Relaxed structures from a DFT study of interstitial H near the interface of amorphous Al2O3 on amorphous InGaZnO4

They can include metastable forms and reference structures, such as a clean host or a free molecule. Learned potentials proposed many of the starting structures, and made any amorphous part.

A periodic cell (Al52Ga20HIn20O158Zn20, charge +1), relaxed in r2SCAN:
271
Lattice="11 0 0 0 11 0 0 0 25.6374" pbc="T T T"
O 0.286 9.913 0.239
Ga 8.3 3.715 0.308
O 7.557 9.459 0.289
In 2.53 3.933 0.439
H 3.32 9.51 0.363
Zn 6.866 0.239 0.577
Zn 3.635 0.774 0.632
O 5.677 7.125 0.654
Ga 5.731 5.238 1.099
O 8.924 5.317 1.078
In 3.527 7.275 1.102
O 1.403 7.699 1.13
In 9.407 9.086 1.114
O 5.918 3.211 1.186
In 10.912 6.127 1.167
O 3.315 9.864 1.286
O 3.862 5.255 1.362
O 3.06 2.29 1.632
O 9.086 2.636 1.6
O 0.438 0.949 1.733
Zn 10.983 2.867 1.661
Zn 1.458 9.654 1.841
O 5.562 0.315 2.097
O 0.894 4.467 2.189
Ga 5.838 2.06 2.57
O 9.703 7.489 2.553
O 8.887 10.504 2.617
O 6.387 5.561 2.9
Zn 8.457 5.766 2.959
O 4.3 7.785 3.023
Ga 10.461 0.29 3.141
Ga 2.885 1.991 3.41
In 4.451 9.897 3.362
Zn 8.849 2.8 3.514
O 0.482 9.684 3.516
O 1.173 6.707 3.712
O 2.902 0.215 3.829
O 7.184 1.9 3.799
O 4.633 2.604 3.896
Zn 5.025 4.64 4.034
Ga 1.369 4.842 3.962
Ga 10.821 7.925 3.979
O 9.287 4.502 4.241
In 6.102 7.337 4.275
O 6.234 9.405 4.272
O 1.693 2.943 4.37
Zn 2.975 7.116 4.35
In 7.668 10.901 4.41
O 10.092 1.468 4.473
O 3.232 5.159 4.559
Zn 1.743 10.134 5.006
O 7.973 6.904 5.053
O 3.145 8.841 5.166
Ga 5.707 2.317 5.542
O 6.199 4.114 5.542
Zn 0.082 2.789 5.633
O 0.805 4.799 5.837
O 10.74 8.047 5.775
O 8.95 10.119 5.838
In 8.277 4.971 5.968
O 6.634 0.845 6.054
O 5.109 6.771 6.074
In 2.754 3.933 6.319
O 4.093 2.209 6.551
Zn 0.332 6.43 6.714
In 8.764 8.191 6.704
O 1.019 10.649 6.736
In 4.011 8.25 6.99
In 9.962 0.405 7.106
O 9.702 2.527 7.114
Zn 2.729 0.825 7.163
O 1.453 2.449 7.168
Zn 5.637 5.328 7.371
O 9.459 6.214 7.39
O 4.219 10.337 7.411
O 1.866 7.525 7.574
O 7.431 4.431 7.806
O 7.005 8.748 7.804
Ga 0.919 9.115 7.809
In 6.385 10.793 7.815
O 3.963 4.441 7.949
O 10.191 8.897 8.444
O 8.368 0.356 8.511
Ga 4.342 2.676 8.518
O 6.016 1.881 8.636
In 8.03 2.554 8.552
In 0.227 3.05 8.776
Zn 8.548 5.519 9.029
O 3.287 1.137 9.122
O 4.228 8.253 9.115
O 10.874 0.976 9.264
O 5.908 6.047 9.27
O 1.955 9.67 9.324
Ga 3.867 10.139 9.314
Zn 2.256 7.501 9.567
O 9.452 3.831 9.654
In 6.332 8.088 9.675
Zn 1.571 0.459 9.989
O 1.65 3.892 10.003
O 5.65 10.401 9.953
Ga 9.999 7.946 10.063
O 8.324 7.085 10.207
O 4.495 3.38 10.363
Ga 4.695 5.243 10.369
O 0.468 6.915 10.367
In 9.317 0.222 10.487
Zn 5.962 1.41 10.572
O 7.893 1.774 10.687
O 3.18 6.341 10.787
Ga 2.833 2.975 11.168
O 9.753 9.361 11.273
O 2.066 1.37 11.578
In 1.196 5.324 11.61
In 9.138 3.067 11.717
O 3.417 9.344 11.767
O 5.412 5.893 12.03
Zn 7.501 6.381 11.986
Ga 4.223 7.482 11.964
O 5.926 8.42 11.98
O 5.147 1.228 12.277
O 10.968 3.655 12.297
Zn 5.08 10.308 12.27
O 10.063 1.011 12.43
O 8.108 4.67 12.467
O 2.802 4.159 12.555
Ga 0.859 1.246 12.93
Ga 9.811 8.937 13.083
O 8.311 7.787 13.245
Ga 2.303 9.132 13.264
Zn 4.328 4.843 13.434
O 0.552 8.287 13.388
O 3.241 7.375 13.488
O 0.562 5.621 13.632
Ga 5.944 2.016 13.688
O 7.813 2.204 13.747
Ga 6.692 8.46 13.803
O 1.501 10.759 13.823
O 5.871 3.821 14.018
Al 0.042 4.004 14.097
Al 7.718 4.1 14.088
O 6.273 10.22 14.051
O 0.75 2.365 14.348
O 9.519 10.009 14.548
Al 0.642 7.005 14.627
In 9.312 1.121 14.793
O 9.399 3.829 14.865
O 7.435 5.618 15.056
O 3.091 9.264 15.071
O 5.714 7.636 15.23
O 4.11 5.712 15.317
Al 3.625 7.537 15.306
O 5.333 1.467 15.384
O 10.197 7.283 15.586
Al 1.909 10.469 15.571
O 1.963 6.792 15.728
Al 6.19 10.944 15.667
O 3.046 3.397 15.768
Al 5.799 5.74 15.841
O 0.666 4.262 15.991
Al 2.444 5.058 16.05
Al 8.64 6.527 16.035
Al 9.817 9.027 16.032
Al 1.371 2.514 16.064
O 7.836 0.332 16.22
O 2.22 1.002 16.284
O 8.171 8.289 16.325
O 0.457 9.706 16.345
Al 4.583 2.786 16.387
O 10.49 1.893 16.523
Al 9.769 3.593 16.684
O 5.714 4.142 16.776
O 5.522 9.774 16.791
Al 6.508 8.251 16.938
O 8.042 2.846 17.246
O 8.916 5.185 17.193
O 3.943 7.687 17.276
O 6.635 6.426 17.378
Al 7.252 4.37 17.625
O 2.727 10.196 17.718
Al 7.885 1.182 17.774
O 2.502 5.223 17.825
Al 4.178 9.332 17.841
O 4.273 1.967 17.906
O 1.524 2.607 18.035
Al 2.622 1.073 18.126
Al 0.982 9.617 18.058
Al 2.714 6.892 18.312
O 10.31 3.55 18.496
O 1.363 7.977 18.536
O 10.18 9.127 18.542
O 6.466 0.562 18.632
Al 10.864 1.814 18.628
Al 1.15 4.326 18.646
O 6.744 8.537 18.714
O 0.849 0.233 18.822
O 9.297 0.849 18.775
O 0.118 5.777 18.885
Al 9.453 5.086 19.212
Al 7.202 6.825 19.154
O 7.462 4.786 19.334
O 8.941 6.872 19.332
Al 10.695 7.473 19.263
Al 5.103 1.554 19.449
O 4.549 9.372 19.633
Al 9.473 10.325 19.648
Al 6.373 10.009 19.781
O 3.326 0.93 19.875
O 3.438 6.772 19.932
O 1.879 4.266 20.338
O 0.44 1.942 20.442
O 5.985 2.843 20.421
O 5.94 6.43 20.351
O 7.985 10.182 20.502
Al 0.961 0.222 20.709
Al 4.829 7.797 20.741
Al 6.148 4.661 20.776
O 2.063 9.78 20.841
O 5.565 0.395 20.869
O 9.77 4.743 20.943
Al 3.744 10.513 20.917
O 0.11 7.504 20.995
Al 2.943 5.506 21.051
O 10.434 10.387 21.086
Al 1.299 3.021 21.469
O 6.177 8.814 21.487
O 4.374 4.611 21.626
Al 6.606 1.702 21.782
Al 0.052 5.812 21.812
Al 1.665 8.191 21.762
O 3.599 8.24 22.024
Al 7.6 9.626 22.128
O 8.276 2.365 22.225
O 1.82 6.298 22.163
O 7.187 4.888 22.291
Al 8.866 4.213 22.38
O 1.002 0.479 22.531
O 2.698 2.471 22.486
O 0.443 3.995 22.635
O 3.862 10.933 22.732
Al 4.144 3.396 22.895
Al 10.613 10.248 22.871
O 7.01 0.126 22.988
O 9.059 9.082 23.001
O 5.636 2.467 23.083
O 9.792 5.957 23.105
Al 2.476 0.87 23.292
O 0.777 8.86 23.286
O 5.008 6.451 23.637
Al 4.155 7.935 23.645
Al 6.565 5.765 23.709
Al 5.362 10.831 23.673
Al 8.712 1.722 23.84
Al 9.265 7.471 23.784
O 10.012 0.54 24.184
O 9.312 3.546 24.195
O 7.57 7.162 24.219
Al 0.086 3.957 24.322
O 5.37 9.147 24.279
O 4.063 3.49 24.669
O 2.874 8.149 24.837
O 2.172 0.566 24.963
Al 5.755 2.701 24.968
Al 1.022 8.397 25.02
O 5.206 0.867 25.111
O 6.677 4.57 25.063
O 7.517 1.948 25.154
O 0.986 5.183 25.207
Al 6.544 8.204 25.237
O 0.596 2.604 25.347
O 10.252 7.674 25.256
Al 0.457 0.754 25.496

A periodic cell (Al52Ga20HIn20O158Zn20, net moment 1 μB), relaxed in r2SCAN:
271
Lattice="11 0 0 0 11 0 0 0 25.6374" pbc="T T T"
Ga 8.265 3.717 0.228
O 7.72 9.626 0.228
O 0.29 9.908 0.234
In 2.599 3.978 0.515
Zn 3.399 0.556 0.642
O 5.781 7.298 0.681
H 5.593 0.331 0.985
Zn 7.883 0.593 1.02
O 5.874 3.267 1.131
O 9.12 5.127 1.113
Ga 5.738 5.376 1.051
In 3.642 7.568 1.069
O 1.437 7.717 1.105
In 9.473 9.002 1.077
In 0.031 6.109 1.163
O 3.883 5.445 1.267
O 8.922 2.435 1.532
O 3.102 2.212 1.633
Zn 10.872 2.869 1.61
O 3.394 9.845 1.62
O 0.403 0.961 1.722
Zn 1.502 9.617 1.827
O 5.989 0.386 1.897
O 0.93 4.381 2.16
Ga 5.831 2.139 2.517
O 9.685 7.445 2.523
O 8.875 10.575 2.53
O 6.434 5.561 2.848
Zn 8.472 5.728 2.899
Ga 10.483 0.278 3.146
O 4.343 7.682 3.111
Ga 2.865 1.974 3.428
Zn 8.84 2.778 3.507
O 0.437 9.653 3.486
O 1.122 6.641 3.643
In 4.261 9.805 3.568
O 7.149 1.91 3.783
O 4.633 2.597 3.86
Zn 5.038 4.679 3.996
Ga 1.333 4.786 3.958
Ga 10.79 7.872 3.968
O 2.899 0.3 4.149
O 9.3 4.477 4.203
Zn 2.937 7.036 4.303
In 6.139 7.364 4.271
O 6.175 9.474 4.256
O 1.645 2.921 4.364
In 7.652 10.921 4.443
O 10.056 1.451 4.462
O 3.219 5.102 4.534
O 8 6.923 5.047
Zn 1.607 10.079 5.046
O 3.02 8.768 5.165
Ga 5.716 2.342 5.512
O 6.209 4.139 5.495
Zn 0.082 2.756 5.647
O 0.802 4.8 5.843
O 10.757 8.036 5.759
O 8.958 10.106 5.819
In 8.289 4.973 5.941
O 6.673 0.9 6.083
O 5.117 6.775 6.068
In 2.752 3.947 6.331
O 4.117 2.239 6.542
Zn 0.338 6.428 6.736
In 8.773 8.185 6.713
O 0.99 10.646 6.787
In 3.97 8.214 6.985
In 9.945 0.391 7.13
Zn 2.755 0.824 7.082
O 9.704 2.518 7.115
O 1.465 2.447 7.168
Zn 5.643 5.336 7.359
O 9.459 6.207 7.386
O 4.215 10.315 7.37
O 1.851 7.522 7.608
O 7.425 4.424 7.779
O 7.013 8.758 7.803
In 6.378 10.796 7.814
Ga 0.914 9.12 7.864
O 3.969 4.453 7.964
O 8.358 0.351 8.53
In 8.023 2.552 8.544
Ga 4.34 2.675 8.512
O 10.179 8.887 8.467
O 6.01 1.878 8.651
In 0.224 3.058 8.771
Zn 8.526 5.52 9.015
O 3.285 1.128 9.084
O 4.223 8.255 9.109
O 10.858 0.996 9.304
O 5.921 6.043 9.27
Ga 3.861 10.148 9.28
O 1.959 9.674 9.358
O 9.439 3.838 9.648
Zn 2.26 7.514 9.599
In 6.329 8.091 9.665
Zn 1.577 0.488 9.969
O 1.646 3.896 10.011
O 5.628 10.405 9.959
Ga 9.989 7.941 10.088
O 8.319 7.077 10.217
O 4.491 3.374 10.369
Ga 4.696 5.24 10.356
O 0.472 6.929 10.4
In 9.306 0.219 10.514
Zn 5.954 1.42 10.58
O 7.888 1.777 10.705
O 3.187 6.335 10.795
Ga 2.829 2.984 11.176
O 9.75 9.358 11.303
O 2.072 1.373 11.58
In 1.197 5.329 11.618
In 9.138 3.085 11.702
O 3.419 9.323 11.786
O 5.414 5.885 12.029
Zn 7.494 6.377 11.982
Ga 4.228 7.474 11.974
O 5.93 8.416 11.995
Zn 5.083 10.301 12.248
O 5.142 1.223 12.288
O 10.964 3.661 12.3
O 10.058 1.013 12.483
O 8.103 4.669 12.48
O 2.797 4.161 12.569
Ga 0.868 1.246 12.935
Ga 9.812 8.925 13.109
O 8.314 7.77 13.268
Ga 2.305 9.121 13.271
Zn 4.33 4.846 13.432
O 0.557 8.283 13.41
O 3.246 7.355 13.5
O 0.566 5.622 13.646
Ga 5.938 2.014 13.696
O 7.802 2.204 13.771
Ga 6.694 8.457 13.807
O 1.512 10.757 13.825
O 5.864 3.819 14.031
Al 0.047 4.003 14.098
Al 7.717 4.091 14.097
O 6.284 10.219 14.056
O 0.783 2.38 14.344
Al 0.648 7.002 14.646
O 9.522 9.99 14.579
In 9.313 1.103 14.776
O 9.405 3.834 14.867
O 7.435 5.605 15.07
O 3.102 9.259 15.074
O 5.716 7.628 15.238
O 4.112 5.707 15.329
Al 3.633 7.531 15.312
O 5.331 1.46 15.394
O 10.208 7.276 15.612
Al 1.921 10.467 15.567
O 1.971 6.792 15.744
Al 6.195 10.94 15.668
O 3.051 3.395 15.775
Al 5.8 5.731 15.849
O 0.672 4.263 16.001
Al 8.646 6.52 16.034
Al 1.379 2.514 16.062
Al 2.45 5.056 16.056
Al 9.826 9.019 16.075
O 7.838 0.331 16.222
O 2.225 0.999 16.284
O 8.172 8.274 16.333
O 0.478 9.698 16.341
Al 4.585 2.781 16.392
O 10.495 1.892 16.513
Al 9.771 3.591 16.68
O 5.714 4.135 16.789
O 5.53 9.769 16.793
Al 6.51 8.242 16.94
O 8.044 2.848 17.247
O 8.916 5.183 17.199
O 3.95 7.687 17.282
O 6.628 6.418 17.391
Al 7.253 4.37 17.634
O 2.739 10.195 17.718
Al 7.884 1.184 17.771
O 2.51 5.221 17.831
Al 4.188 9.332 17.845
O 4.268 1.963 17.911
O 1.528 2.606 18.031
Al 2.622 1.069 18.127
Al 0.998 9.616 18.05
Al 2.719 6.892 18.314
O 10.312 3.548 18.489
O 1.365 7.977 18.537
O 10.171 9.124 18.502
O 6.466 0.569 18.634
Al 10.867 1.814 18.614
Al 1.153 4.324 18.643
O 6.757 8.538 18.714
O 0.856 0.234 18.804
O 9.302 0.846 18.758
O 0.12 5.776 18.873
Al 9.456 5.083 19.207
Al 7.205 6.824 19.157
O 7.464 4.781 19.343
O 8.945 6.872 19.33
Al 10.697 7.47 19.255
Al 5.093 1.551 19.453
O 4.558 9.372 19.629
Al 9.471 10.321 19.63
Al 6.379 10.006 19.786
O 3.321 0.921 19.883
O 3.444 6.773 19.933
O 1.881 4.269 20.336
O 5.942 6.431 20.35
O 0.446 1.948 20.422
O 5.954 2.852 20.43
O 7.991 10.207 20.503
Al 0.976 0.228 20.686
Al 4.838 7.801 20.739
Al 6.141 4.67 20.795
O 2.069 9.782 20.833
O 5.561 0.393 20.865
O 9.775 4.738 20.933
Al 3.755 10.501 20.937
O 0.115 7.506 20.983
O 10.452 10.382 21.048
Al 2.944 5.509 21.054
Al 1.296 3.022 21.466
O 6.198 8.82 21.464
O 4.372 4.617 21.637
Al 6.572 1.706 21.776
Al 0.056 5.811 21.807
Al 1.675 8.197 21.759
O 3.621 8.272 22.009
Al 7.595 9.65 22.134
O 8.239 2.382 22.171
O 1.823 6.311 22.153
O 7.18 4.911 22.308
Al 8.856 4.228 22.371
O 0.993 0.5 22.5
O 2.695 2.482 22.488
O 0.451 4.006 22.629
O 3.876 10.947 22.747
Al 10.614 10.255 22.837
Al 4.136 3.412 22.913
O 7.019 0.167 22.997
O 9.079 9.104 22.962
O 5.592 2.416 23.109
O 9.778 5.972 23.075
Al 2.47 0.871 23.273
O 0.778 8.88 23.261
O 5.04 6.489 23.611
Al 4.199 7.98 23.636
Al 6.608 5.852 23.722
Al 5.366 10.893 23.75
Al 8.643 1.693 23.767
Al 9.304 7.5 23.755
O 9.297 3.546 24.139
O 9.964 0.535 24.153
O 7.606 7.262 24.217
Al 0.085 3.935 24.318
O 5.423 9.191 24.256
O 4.06 3.523 24.677
O 2.877 8.135 24.764
O 2.075 0.551 24.915
Al 5.654 2.603 25.017
Al 1.079 8.409 24.993
O 7.473 1.985 25.096
O 6.754 4.732 25.119
O 5.04 0.867 25.192
O 1.033 5.128 25.194
O 10.318 7.634 25.215
O 0.486 2.569 25.349
Al 6.648 8.376 25.256
Al 0.39 0.744 25.476

A periodic cell (Al52Ga20HIn20O158Zn20, charge -1), relaxed in r2SCAN:
271
Lattice="11 0 0 0 11 0 0 0 25.6374" pbc="T T T"
O 7.566 9.49 0.161
Ga 8.271 3.744 0.321
O 0.212 9.904 0.26
In 2.541 3.923 0.51
O 5.622 7.144 0.6
Zn 6.919 0.228 0.712
Zn 3.504 0.538 0.682
Ga 5.645 5.258 1.066
O 8.935 5.326 1.082
In 10.925 6.122 1.122
In 3.514 7.491 1.117
O 1.355 7.713 1.125
In 9.324 9.024 1.135
O 5.791 3.174 1.153
O 3.795 5.362 1.319
O 9.078 2.663 1.601
O 3.284 9.837 1.611
O 3.061 2.184 1.674
Zn 10.983 2.893 1.69
O 0.377 0.963 1.76
Zn 1.413 9.634 1.846
O 0.914 4.504 2.18
O 5.775 0.23 2.387
O 9.773 7.463 2.529
O 8.768 10.609 2.476
Ga 5.72 2.092 2.572
H 7.245 8.368 2.617
O 6.395 5.466 2.801
Zn 8.482 5.782 2.973
Ga 10.353 0.277 3.117
O 4.259 7.737 3.087
Ga 2.818 2.034 3.484
Zn 8.812 2.834 3.507
O 0.411 9.724 3.532
In 4.175 9.888 3.521
O 7.12 2.046 3.769
O 1.231 6.762 3.782
O 4.575 2.679 3.917
In 6.264 7.511 3.851
Ga 1.379 4.912 3.977
Ga 10.836 7.932 3.972
Zn 5.045 4.799 4.055
In 7.295 10.892 4.144
O 2.852 0.386 4.249
O 1.562 3.03 4.318
O 9.374 4.478 4.274
O 10.08 1.454 4.501
Zn 3.059 7.095 4.527
O 3.229 5.136 4.627
O 5.817 9.49 4.778
O 7.98 6.831 4.91
Zn 1.597 10.118 5.125
O 3.032 8.86 5.263
Ga 5.725 2.439 5.495
O 6.222 4.216 5.521
O 8.709 10.066 5.464
Zn 0.09 2.995 5.638
O 10.604 8.114 5.747
O 5.204 6.782 5.817
O 0.827 4.923 5.912
In 8.262 4.982 5.948
O 6.747 1.028 6.002
In 9.745 0.541 6.473
In 2.771 4.104 6.456
In 8.591 8.207 6.463
O 4.178 2.413 6.615
In 4.69 8.605 6.612
Zn 0.191 6.523 6.769
O 0.768 10.742 6.764
Zn 2.773 0.991 7.057
O 9.755 2.626 7.06
O 1.506 2.541 7.167
Zn 5.647 5.445 7.255
O 4.286 10.592 7.253
O 9.292 6.35 7.389
O 6.877 8.828 7.625
O 1.49 7.616 7.69
In 6.433 10.961 7.719
O 7.413 4.416 7.785
Ga 0.788 9.289 7.943
O 4.039 4.582 8.067
O 8.483 0.429 8.187
In 8.116 2.584 8.527
Ga 4.432 2.746 8.57
O 6.102 1.926 8.716
O 10.099 9.139 8.744
In 0.244 3.062 8.793
O 4.261 8.348 8.771
Zn 8.438 5.562 9.027
O 3.348 1.209 9.091
Ga 3.888 10.209 9.085
O 5.991 6.147 9.187
O 2.019 9.806 9.302
Zn 2.386 7.495 9.353
In 6.296 8.184 9.614
O 10.981 1.186 9.663
O 9.434 3.859 9.655
O 5.699 10.379 9.798
O 1.678 3.959 9.988
In 9.419 10.936 10.045
Zn 1.715 0.541 10.105
Ga 4.722 5.317 10.231
O 8.291 7.131 10.236
Ga 9.998 7.925 10.192
O 4.531 3.459 10.389
O 0.482 6.941 10.438
Zn 6.132 1.26 10.587
O 8.082 1.506 10.604
O 3.275 6.472 10.669
Ga 2.859 3.074 11.176
O 9.749 9.377 11.384
In 1.149 5.359 11.609
O 2.205 1.451 11.704
In 9.211 2.867 11.702
O 3.391 9.353 11.823
Ga 4.236 7.519 11.944
O 5.459 5.932 11.952
Zn 7.53 6.291 11.959
O 5.905 8.495 11.955
O 5.218 1.219 12.244
O 10.979 3.662 12.271
O 8.138 4.545 12.398
Zn 4.992 10.327 12.378
O 2.808 4.312 12.516
O 10.111 1.075 12.775
Ga 0.939 1.287 13.015
Ga 9.792 8.939 13.167
O 8.304 7.734 13.259
Ga 2.283 9.099 13.297
Zn 4.364 4.934 13.373
O 3.278 7.329 13.483
O 0.546 8.277 13.462
Ga 5.913 2.047 13.69
O 0.535 5.62 13.671
O 7.763 2.184 13.779
Ga 6.685 8.435 13.762
O 1.541 10.757 13.867
O 5.86 3.859 13.999
Al 7.753 4.055 14.047
Al 0.059 3.985 14.062
O 6.245 10.187 14.064
O 0.991 2.507 14.35
Al 0.633 6.984 14.685
O 9.489 9.93 14.665
In 9.299 1.064 14.782
O 9.437 3.784 14.847
O 7.471 5.567 15.04
O 3.112 9.225 15.086
O 5.726 7.595 15.213
O 4.122 5.686 15.338
Al 3.652 7.501 15.305
O 5.301 1.445 15.372
Al 1.942 10.444 15.599
O 1.985 6.772 15.746
O 10.213 7.243 15.678
Al 6.174 10.924 15.664
O 3.067 3.393 15.844
Al 5.823 5.665 15.806
Al 1.407 2.512 16.092
O 0.666 4.26 16.112
Al 2.459 5.045 16.085
Al 8.638 6.491 16.053
O 7.807 0.315 16.223
Al 9.829 8.98 16.158
O 2.246 0.983 16.311
Al 4.587 2.747 16.416
O 8.166 8.235 16.369
O 0.5 9.664 16.362
O 10.53 1.863 16.489
Al 9.815 3.568 16.668
O 5.739 4.082 16.767
O 5.522 9.743 16.788
Al 6.49 8.2 16.924
O 8.065 2.802 17.249
O 8.917 5.137 17.197
O 3.959 7.66 17.298
O 6.628 6.37 17.362
Al 7.268 4.318 17.619
O 2.747 10.167 17.732
Al 7.876 1.146 17.778
O 4.289 1.927 17.936
O 2.521 5.208 17.862
Al 4.198 9.302 17.86
O 1.535 2.569 18.066
Al 1.012 9.586 18.066
Al 2.632 1.044 18.15
Al 2.728 6.875 18.335
O 10.308 3.506 18.501
O 10.152 9.089 18.478
Al 10.868 1.778 18.625
Al 1.137 4.301 18.623
O 1.36 7.947 18.558
O 6.467 0.52 18.651
O 6.715 8.486 18.709
O 0.85 0.194 18.825
O 9.303 0.8 18.752
O 0.099 5.746 18.869
Al 7.18 6.774 19.144
Al 9.441 5.043 19.205
O 7.45 4.737 19.331
O 8.922 6.836 19.322
Al 10.68 7.433 19.252
Al 5.105 1.503 19.48
O 4.537 9.334 19.648
Al 9.459 10.28 19.634
Al 6.362 9.951 19.797
O 3.321 0.889 19.899
O 3.433 6.737 19.958
O 1.839 4.24 20.342
O 5.925 6.376 20.348
O 0.417 1.904 20.439
O 5.979 2.79 20.456
O 7.978 10.152 20.506
Al 0.95 0.19 20.711
Al 6.133 4.612 20.791
Al 4.822 7.75 20.765
O 2.048 9.752 20.846
O 5.549 0.34 20.883
O 9.747 4.71 20.936
O 0.091 7.477 20.984
Al 3.736 10.467 20.956
Al 2.92 5.462 21.059
O 10.428 10.339 21.064
Al 1.26 2.991 21.472
O 6.185 8.763 21.462
O 4.346 4.544 21.619
Al 6.576 1.645 21.829
Al 0.026 5.787 21.811
Al 1.643 8.171 21.778
O 3.586 8.243 22.022
Al 7.568 9.605 22.141
O 1.796 6.271 22.158
O 8.242 2.329 22.255
O 7.167 4.844 22.302
Al 8.856 4.192 22.394
O 0.971 0.46 22.521
O 2.653 2.449 22.5
O 0.39 3.958 22.636
O 3.84 10.932 22.766
Al 4.109 3.356 22.917
Al 10.58 10.234 22.867
O 6.953 0.088 23.006
O 9.037 9.067 22.983
O 5.58 2.386 23.126
O 9.75 5.946 23.079
Al 2.432 0.846 23.313
O 0.739 8.856 23.277
O 4.988 6.409 23.542
Al 6.544 5.744 23.713
Al 4.111 7.88 23.653
Al 9.239 7.459 23.776
Al 5.32 10.806 23.754
Al 8.683 1.719 23.881
O 9.978 0.53 24.175
O 9.288 3.537 24.207
O 7.54 7.152 24.2
O 5.329 9.1 24.248
Al 0.078 3.905 24.337
O 4.019 3.451 24.683
O 2.793 8.037 24.775
O 2.1 0.518 24.969
Al 5.684 2.618 25.02
Al 1.004 8.403 25.026
O 6.655 4.579 25.089
O 5.167 0.786 25.24
O 7.477 1.934 25.183
O 0.981 5.131 25.19
O 10.227 7.659 25.233
Al 6.525 8.212 25.22
O 0.557 2.563 25.367
Al 0.396 0.728 25.531
